Relaxed structures: amorphous Sn69In24Al7 oxide

A learned potential made each cell by melting and quenching, and DFT then relaxed it at 0 K.

A cell of the glass, with its volume free (Al3In9O66Sn24), relaxed in r2SCAN+rVV10:
102
Lattice="10.895 0 0 0 10.895 0 0 0 10.895" pbc="T T T"
In 3.659 6.244 0.025
O 1.105 1.778 0.106
In 8.987 5.331 0.29
O 5.052 7.871 0.342
Sn 9.226 8.603 0.4
O 10.876 4.405 0.475
O 9.314 10.555 0.539
O 9.329 2.205 0.671
Sn 2.725 2.782 0.747
O 3.406 9.85 0.896
O 6.727 2.006 0.973
O 1.832 7.016 1.002
O 7.896 7.148 0.953
O 5.009 5.134 1.168
O 6.061 10.547 1.488
O 7.598 4.389 1.645
Sn 1.664 9.162 1.664
Sn 10.475 0.909 1.75
Sn 0.906 5.434 1.93
O 10.58 8.569 1.939
Al 5.542 1.216 2.083
Sn 4.876 9.098 2.122
O 3.905 1.977 2.238
O 1.228 0.104 2.329
O 2.187 3.929 2.401
O 9.929 5.97 2.421
In 6.491 6.112 2.385
Sn 8.218 2.628 2.475
O 10.419 2.73 2.897
O 8.8 0.573 2.952
O 2.983 8.627 3.131
O 5.618 7.704 3.206
O 6.355 1.896 3.517
Sn 10.295 7.55 3.653
O 1.212 6.382 3.808
Sn 3.322 3.115 3.889
O 4.817 4.424 4.013
O 4.895 10.367 4.011
O 8.454 8.359 4.201
O 8.381 3.43 4.342
O 7.374 5.867 4.37
O 0.012 9.458 4.355
Sn 8.999 10.311 4.636
Sn 10.373 2.972 4.894
O 1.642 2.559 4.984
Sn 6.505 4.168 5.033
Sn 3.601 9.112 4.966
O 3.986 1.826 5.224
Sn 5.792 0.948 5.261
O 9.998 1.081 5.335
O 10.22 7.06 5.622
O 2.505 10.627 5.714
O 7.319 10.625 5.692
O 0.231 4.533 5.93
Sn 1.269 6.265 5.873
Sn 8.157 6.979 5.85
O 4.833 7.961 5.928
O 1.992 8.13 5.953
Al 2.449 1.491 6.246
Sn 0.747 9.751 6.244
O 6.462 2.651 6.29
O 2.978 5.465 6.634
O 6.095 5.372 6.702
O 9.667 9.953 6.672
O 9.359 2.936 6.958
O 5.177 0.136 7.068
O 0.937 0.845 7.249
O 8.632 5.486 7.175
Sn 4.594 6.593 7.319
O 7.616 8.099 7.321
Sn 9.596 0.998 7.41
O 3.269 2.388 7.647
Sn 6.744 9.822 7.738
Sn 10.301 4.58 7.831
In 7.302 4.063 8.016
O 0.687 6.22 7.974
O 0.804 9.314 8.211
O 7.91 0.462 8.376
In 2.692 4.243 8.484
O 5.366 8.218 8.497
Sn 4.696 1.407 8.698
O 0.779 3.469 8.777
O 4.427 5.422 8.964
O 3.075 0.087 9.106
O 6.305 2.648 9.086
Sn 1.125 0.187 9.317
O 10.293 1.202 9.318
O 2.862 7.587 9.36
Sn 0.906 7.704 9.386
O 9.224 3.933 9.461
O 5.699 10.722 9.554
O 7.117 5.342 9.843
O 7.793 9.087 9.912
In 4.075 9.305 9.866
In 6.678 7.338 9.954
O 10.085 7.137 10.213
Al 10.571 2.899 10.259
O 4.238 2.355 10.467
In 7.514 0.398 10.574
O 2.523 4.497 10.638
O 0.884 9.465 10.648
In 5.98 3.765 10.871

A cell of the glass, with its volume free (Al2In8O65Sn25), relaxed in r2SCAN+rVV10:
100
Lattice="10.8707 0 0 0 10.8707 0 0 0 10.8707" pbc="T T T"
O 4.786 8.406 0.046
Sn 8.875 1.601 0.19
O 5.148 5.46 0.313
Sn 6.204 3.686 0.436
In 2.932 5.44 0.406
O 7.602 7.438 0.462
In 1.113 2.626 0.653
O 0.486 8.382 0.734
O 9.967 2.953 1.211
O 3.051 9.96 1.17
O 8.583 10.612 1.178
O 7.252 2.089 1.342
O 7.788 4.907 1.444
O 10.467 5.731 1.446
O 4.884 2.705 1.715
O 2.051 4.201 1.892
O 2.276 1.607 2.006
O 2.776 6.901 2.005
Sn 4.11 8.452 1.984
Sn 0.478 7.339 2.401
Sn 9.465 4.37 2.539
Sn 1.67 10.676 2.547
O 9.52 8.224 2.562
In 7.703 7.111 2.723
O 5.819 7.838 2.74
Sn 6.161 1.517 2.936
O 5.45 10.542 2.922
O 10.685 0.366 2.967
Sn 3.289 3.113 2.995
Sn 9.056 10.13 3.105
O 4.353 4.853 3.33
O 1.37 8.884 3.329
O 9.125 5.869 3.817
O 7.914 0.889 3.907
O 6.994 3.316 3.919
O 10.057 3.22 4.077
O 1.018 6.215 4.072
O 3.836 8.491 4.057
In 3.197 6.388 4.208
O 7.764 9.019 4.161
O 2.683 0.099 4.268
O 4.701 2.268 4.342
Sn 5.766 9.2 4.473
O 6.739 6.105 4.686
O 2.251 2.729 4.829
Sn 5.63 4.489 4.899
Sn 8.371 2.455 5.123
Al 8.315 5.862 5.388
In 1.97 9.369 5.412
O 10.845 8.73 5.637
Sn 3.575 1.192 5.721
Sn 0.502 2.941 5.688
O 3.972 5.025 5.86
Sn 0.386 6.743 5.948
O 5.14 10.755 5.916
O 9.953 1.538 5.992
O 2.512 7.356 5.983
O 8.524 4.282 6.115
O 5.914 8.223 6.197
O 0.37 4.772 6.51
O 9.253 6.83 6.483
O 2.294 0.066 6.875
O 7.493 2.077 7.014
O 6.132 4.254 6.97
O 7.865 10.201 7.091
In 9.382 8.792 7.198
O 4.069 2.298 7.356
O 1.211 2.456 7.605
Sn 5.872 9.657 7.558
Sn 8.936 0.956 7.78
Sn 4.318 4.322 7.794
O 0.953 7.461 7.816
O 10.461 10.594 7.891
O 2.49 5.106 7.999
Sn 3.02 7.108 7.967
Sn 7.819 3.929 8.07
O 3.963 8.88 8.203
O 9.69 3.168 8.425
Sn 0.663 4.241 8.547
O 4.794 6.228 8.488
Sn 1.225 0.595 8.609
Al 4.399 1.654 8.985
O 6.76 8.57 9.043
O 5.225 0.095 9.086
O 7.49 5.632 9.204
O 9.555 8.294 9.286
O 10.672 5.783 9.534
O 1.632 9.629 9.45
O 8.213 0.454 9.579
O 4.947 3.229 9.574
O 2.924 0.992 9.723
Sn 0.595 7.83 9.758
O 7.668 3.126 9.996
Sn 6.005 6.94 9.968
O 2.501 7.053 9.981
Sn 3.575 9.822 9.989
O 1.871 3.891 10.129
O 0.048 1.29 10.267
In 8.186 9.333 10.443
In 8.977 5.918 10.683

A cell of the glass, with its volume free (Al3In9O66Sn24), relaxed in r2SCAN+rVV10:
102
Lattice="10.887 0 0 0 10.887 0 0 0 10.887" pbc="T T T"
O 0.328 2.425 0.014
O 2.08 4.74 0.176
O 4.643 0.955 0.382
Sn 0.092 4.374 0.743
O 6.479 5.169 0.81
O 1.229 10.381 0.764
Sn 10.349 0.666 0.907
O 8.715 1.826 1.015
Sn 4.278 2.812 0.951
O 9.008 4.631 1.04
O 7.682 7.541 1.096
O 9.543 9.664 1.108
Sn 3.138 10.702 1.131
O 2.303 7.824 1.225
Sn 0.296 8.418 1.166
O 10.572 6.477 1.313
O 6.755 10.298 1.302
O 6.25 2.816 1.439
In 3.192 5.966 1.543
O 2.703 1.784 1.715
Al 8.826 6.362 1.94
Sn 7.281 1.218 2.229
O 4.229 4.306 2.223
Al 8 9.136 2.153
O 4.033 9.507 2.427
O 0.828 3.93 2.581
O 10.782 1.248 2.773
Sn 6.357 4.507 2.862
O 9.068 7.951 2.991
O 0.627 8.843 3.112
O 5.495 1.152 3.294
O 8.286 10.768 3.341
Sn 1.647 1.996 3.447
O 8.003 5.602 3.393
O 7.581 2.75 3.641
O 5.244 6.133 3.625
O 2.509 6.214 3.577
In 2.597 8.457 3.565
O 6.642 8.652 3.58
Sn 5.359 10.142 3.799
O 2.449 0.199 3.976
Sn 0.829 4.884 4.396
O 2.477 3.533 4.502
In 9.593 1.234 4.567
O 5.345 3.715 4.604
Sn 10.111 8.486 4.591
O 10.606 6.547 4.657
Sn 3.795 5.023 4.847
O 9.989 4.011 4.949
O 4.351 8.855 4.989
Sn 6.023 7.341 5.08
Sn 6.355 2.031 5.163
O 0.656 1.76 5.275
Sn 8.884 5.643 5.367
O 10.385 10.237 5.44
O 1.821 8.789 5.487
O 5.82 0.099 5.618
O 8.506 7.693 5.849
Sn 1.491 10.854 5.799
O 8.165 1.624 5.976
O 1.917 5.465 6.026
O 6.928 5.602 5.953
O 4.292 6.522 6.087
O 3.296 0.531 6.626
Sn 2.353 7.284 6.74
O 6.09 8.474 6.782
Sn 4.596 9.868 6.899
O 6.043 2.547 7.127
O 9.628 5.466 7.317
O 0.419 7.875 7.325
O 4.079 4.256 7.559
In 6.144 4.674 7.681
O 0.928 0.059 7.782
In 4.156 2.001 7.942
O 3.355 8.586 7.903
O 8.449 10.036 7.856
In 7.91 1.212 7.979
O 9.856 2.437 8.031
Sn 7.638 8.175 7.956
Al 9.432 4.085 8.345
O 5.201 0.156 8.418
In 10.412 9.54 8.52
O 2.188 2.69 8.63
O 2.073 6.26 8.659
O 6.721 6.397 8.744
Sn 10.785 6.595 8.739
O 7.778 3.868 8.853
Sn 0.518 1.668 8.961
O 9.195 7.747 9.117
Sn 2.932 4.526 9.211
O 10.583 4.776 9.572
O 6.507 8.744 9.679
O 10.205 0.298 9.806
O 7.094 1.303 9.856
In 2.882 8.031 9.934
O 4.451 3.412 9.962
O 0.694 8.176 9.992
Sn 5.914 10.57 10.285
O 3.981 9.637 10.534
O 4.298 6.55 10.608
Sn 6.32 6.9 10.661
In 7.644 3.389 10.85
